Relaxed surfaces of Ti4GeN2 (Cmcm)

Miller indices refer to the conventional cell with roughly a = 3.2 Å, b = 10.2 Å, c = 10.7 Å. A slab's termination, or an adsorbate's site, needn't be the most stable one. Unless it was free, the lattice is the bulk crystal's, which may come from another functional.

A (130) slab (8 Ge, 16 N and 32 Ti atoms), relaxed in r2SCAN:
56
Lattice="6.9853 0 0 0 10.6169 0 0 0 23.1897" pbc="T T F"
Ge 6.591 7.963 7.084
Ti 2.073 7.963 7.644
Ti 4.553 6.439 7.744
Ti 4.553 9.487 7.744
N 2.517 5.991 7.936
N 2.517 9.934 7.936
N 5.265 0.662 8.275
N 5.265 4.646 8.275
Ti 0.361 5.402 8.279
Ti 0.361 10.523 8.279
Ge 1.224 2.654 8.414
Ti 5.685 2.654 8.633
Ti 3.276 1.101 8.651
Ti 3.276 4.208 8.651
Ge 4.45 7.963 9.729
Ti 6.966 7.963 9.778
Ti 2.392 6.43 10.005
Ti 2.392 9.495 10.005
N 0.344 5.959 10.248
N 0.344 9.966 10.248
Ti 5.243 5.316 10.457
Ti 5.243 10.609 10.457
N 3.157 0.669 10.659
N 3.157 4.639 10.659
Ti 1.146 1.144 10.931
Ti 1.146 4.164 10.931
Ti 3.584 2.654 11.002
Ge 6.082 2.654 11.101
Ge 2.275 7.963 12.089
Ti 4.774 7.963 12.187
Ti 0.226 6.453 12.258
Ti 0.226 9.473 12.258
N 5.201 5.978 12.531
N 5.201 9.947 12.531
Ti 3.114 0.008 12.733
Ti 3.114 5.301 12.733
N 1.028 0.651 12.941
N 1.028 4.658 12.941
Ti 5.965 1.122 13.184
Ti 5.965 4.187 13.184
Ti 1.391 2.654 13.412
Ge 3.907 2.654 13.46
Ti 5.082 6.409 14.539
Ti 5.082 9.516 14.539
Ti 2.673 7.963 14.557
Ge 0.148 7.963 14.775
Ti 1.011 0.094 14.91
Ti 1.011 5.215 14.91
N 3.092 5.971 14.915
N 3.092 9.954 14.915
N 5.841 0.683 15.254
N 5.841 4.626 15.254
Ti 3.805 1.13 15.446
Ti 3.805 4.178 15.446
Ti 6.284 2.654 15.546
Ge 1.766 2.654 16.106

A (130) slab with Cl added as an adsorbate (1 Cl, 8 Ge, 16 N and 32 Ti atoms), relaxed in r2SCAN with the first 32 atoms held:
57
Lattice="6.9853 0 0 0 10.6169 0 0 0 23.1897" pbc="T T F"
Ge 6.591 7.963 5.834
Ti 2.073 7.963 6.394
Ti 4.553 6.439 6.494
Ti 4.553 9.487 6.494
N 2.517 5.991 6.686
N 2.517 9.934 6.686
N 5.265 0.662 7.025
N 5.265 4.646 7.025
Ti 0.361 5.402 7.029
Ti 0.361 10.523 7.029
Ge 1.224 2.654 7.164
Ti 3.276 1.101 7.401
Ti 5.685 2.654 7.383
Ti 3.276 4.208 7.401
Ge 4.45 7.963 8.479
Ti 6.966 7.963 8.528
Ti 2.392 6.43 8.755
Ti 2.392 9.495 8.755
N 0.344 5.959 8.998
N 0.344 9.966 8.998
Ti 5.243 5.316 9.207
Ti 5.243 10.609 9.207
N 3.157 0.669 9.409
N 3.157 4.639 9.409
Ti 1.146 1.144 9.681
Ti 1.146 4.164 9.681
Ti 3.584 2.654 9.752
Ge 6.082 2.654 9.851
Ge 2.275 7.963 10.839
Ti 4.774 7.963 10.937
Ti 0.226 6.453 11.008
Ti 0.226 9.473 11.008
N 5.194 5.974 11.286
N 5.194 9.951 11.286
Ti 3.107 0.02 11.495
Ti 3.107 5.288 11.495
N 1.01 0.654 11.688
N 1.01 4.654 11.688
Ti 5.944 1.132 11.927
Ti 5.944 4.177 11.927
Ti 1.377 2.654 12.1
Ge 3.887 2.654 12.245
Ti 5.058 6.402 13.285
Ti 2.652 7.963 13.322
Ti 5.059 9.523 13.285
Ge 0.126 7.963 13.507
Ti 1.002 0.123 13.653
Ti 1.002 5.184 13.654
N 3.067 5.963 13.667
N 3.067 9.962 13.666
N 5.844 0.664 13.959
N 5.844 4.645 13.959
Ti 3.794 1.13 14.27
Ti 6.216 2.654 14.335
Ti 3.794 4.178 14.27
Ge 1.661 2.654 14.729
Cl 4.652 2.655 16.185

A (130) slab with Cl added as an adsorbate (1 Cl, 8 Ge, 16 N and 32 Ti atoms), relaxed in r2SCAN with the first 32 atoms held:
57
Lattice="6.9853 0 0 0 10.6169 0 0 0 23.1897" pbc="T T F"
Ge 6.591 7.963 5.834
Ti 2.073 7.963 6.394
Ti 4.553 6.439 6.494
Ti 4.553 9.487 6.494
N 2.517 5.991 6.686
N 2.517 9.934 6.686
N 5.265 0.662 7.025
N 5.265 4.646 7.025
Ti 0.361 5.402 7.029
Ti 0.361 10.523 7.029
Ge 1.224 2.654 7.164
Ti 3.276 1.101 7.401
Ti 5.685 2.654 7.383
Ti 3.276 4.208 7.401
Ge 4.45 7.963 8.479
Ti 6.966 7.963 8.528
Ti 2.392 6.43 8.755
Ti 2.392 9.495 8.755
N 0.344 5.959 8.998
N 0.344 9.966 8.998
Ti 5.243 5.316 9.207
Ti 5.243 10.609 9.207
N 3.157 0.669 9.409
N 3.157 4.639 9.409
Ti 1.146 1.144 9.681
Ti 1.146 4.164 9.681
Ti 3.584 2.654 9.752
Ge 6.082 2.654 9.851
Ge 2.275 7.963 10.839
Ti 4.774 7.963 10.937
Ti 0.226 6.453 11.008
Ti 0.226 9.473 11.008
N 5.204 5.985 11.304
N 5.204 9.941 11.304
Ti 3.128 0.01 11.475
Ti 3.128 5.298 11.475
N 1.026 0.651 11.68
N 1.026 4.657 11.68
Ti 5.962 1.127 11.924
Ti 5.962 4.182 11.924
Ti 1.387 2.654 12.146
Ge 3.903 2.654 12.198
Ti 5.085 6.413 13.35
Ge 0.207 7.963 13.413
Ti 2.705 7.963 13.352
Ti 5.085 9.512 13.35
Ti 1.029 0.099 13.634
Ti 1.029 5.209 13.634
N 3.053 5.895 13.581
N 3.053 10.03 13.581
N 5.843 0.688 13.99
N 5.843 4.621 13.99
Ti 3.813 1.147 14.184
Ti 3.813 4.162 14.184
Ti 6.299 2.654 14.296
Ge 1.769 2.654 14.85
Cl 4.378 7.963 15.247

A (130) slab (8 Ge, 16 N and 32 Ti atoms), relaxed in HSE06+D4 with the first 32 atoms held:
56
Lattice="6.9853 0 0 0 10.6169 0 0 0 23.1897" pbc="T T F"
Ge 6.591 7.963 5.834
Ti 2.073 7.963 6.394
Ti 4.553 6.439 6.494
Ti 4.553 9.487 6.494
N 2.517 5.991 6.686
N 2.517 9.934 6.686
N 5.265 0.662 7.025
N 5.265 4.646 7.025
Ti 0.361 5.402 7.029
Ti 0.361 10.523 7.029
Ge 1.224 2.654 7.164
Ti 3.276 1.101 7.401
Ti 5.685 2.654 7.383
Ti 3.276 4.208 7.401
Ge 4.45 7.963 8.479
Ti 6.966 7.963 8.528
Ti 2.392 6.43 8.755
Ti 2.392 9.495 8.755
N 0.344 5.959 8.998
N 0.344 9.966 8.998
Ti 5.243 5.316 9.207
Ti 5.243 10.609 9.207
N 3.157 0.669 9.409
N 3.157 4.639 9.409
Ti 1.146 1.144 9.681
Ti 1.146 4.164 9.681
Ti 3.584 2.654 9.752
Ge 6.082 2.654 9.851
Ge 2.275 7.963 10.839
Ti 4.774 7.963 10.937
Ti 0.226 6.453 11.008
Ti 0.226 9.473 11.008
N 5.204 5.991 11.262
N 5.204 9.935 11.262
Ti 3.117 0.011 11.448
Ti 3.117 5.298 11.448
N 1.018 0.658 11.657
N 1.018 4.651 11.657
Ti 5.948 1.107 11.884
Ti 5.948 4.201 11.884
Ti 1.378 2.654 12.102
Ge 3.901 2.654 12.172
Ti 5.066 6.399 13.25
Ti 2.662 7.963 13.286
Ti 5.066 9.526 13.25
Ge 0.134 7.963 13.465
Ti 0.997 0.1 13.604
Ti 0.997 5.208 13.604
N 3.088 5.976 13.623
N 3.088 9.949 13.623
N 5.823 0.691 13.94
N 5.823 4.617 13.94
Ti 3.791 1.127 14.132
Ti 3.791 4.182 14.132
Ti 6.252 2.654 14.216
Ge 1.743 2.654 14.76

A (130) slab with Cl added as an adsorbate (1 Cl, 8 Ge, 16 N and 32 Ti atoms), relaxed in HSE06+D4 with the first 32 atoms held:
57
Lattice="6.9853 0 0 0 10.6169 0 0 0 23.1897" pbc="T T F"
Ge 6.591 7.963 5.834
Ti 2.073 7.963 6.394
Ti 4.553 6.439 6.494
Ti 4.553 9.487 6.494
N 2.517 5.991 6.686
N 2.517 9.934 6.686
N 5.265 0.662 7.025
N 5.265 4.646 7.025
Ti 0.361 5.402 7.029
Ti 0.361 10.523 7.029
Ge 1.224 2.654 7.164
Ti 3.276 1.101 7.401
Ti 5.685 2.654 7.383
Ti 3.276 4.208 7.401
Ge 4.45 7.963 8.479
Ti 6.966 7.963 8.528
Ti 2.392 6.43 8.755
Ti 2.392 9.495 8.755
N 0.344 5.959 8.998
N 0.344 9.966 8.998
Ti 5.243 5.316 9.207
Ti 5.243 10.609 9.207
N 3.157 0.669 9.409
N 3.157 4.639 9.409
Ti 1.146 1.144 9.681
Ti 1.146 4.164 9.681
Ti 3.584 2.654 9.752
Ge 6.082 2.654 9.851
Ge 2.275 7.963 10.839
Ti 4.774 7.963 10.937
Ti 0.226 6.453 11.008
Ti 0.226 9.473 11.008
N 5.194 5.985 11.265
N 5.194 9.94 11.265
Ti 3.106 0.027 11.463
Ti 3.106 5.281 11.463
N 0.992 0.664 11.653
N 0.992 4.645 11.653
Ti 5.919 1.118 11.877
Ti 5.919 4.191 11.877
Ti 1.355 2.654 12.038
Ge 3.876 2.654 12.205
Ti 5.03 6.39 13.244
Ti 5.03 9.535 13.244
Ti 2.627 7.963 13.304
Ge 0.1 7.963 13.437
Ti 0.986 0.124 13.595
Ti 0.986 5.184 13.595
N 3.051 5.971 13.625
N 3.051 9.954 13.625
N 5.816 0.675 13.892
N 5.816 4.634 13.893
Ti 3.769 1.13 14.202
Ti 3.769 4.179 14.202
Ti 6.175 2.654 14.254
Ge 1.634 2.654 14.628
Cl 4.621 2.655 16.103
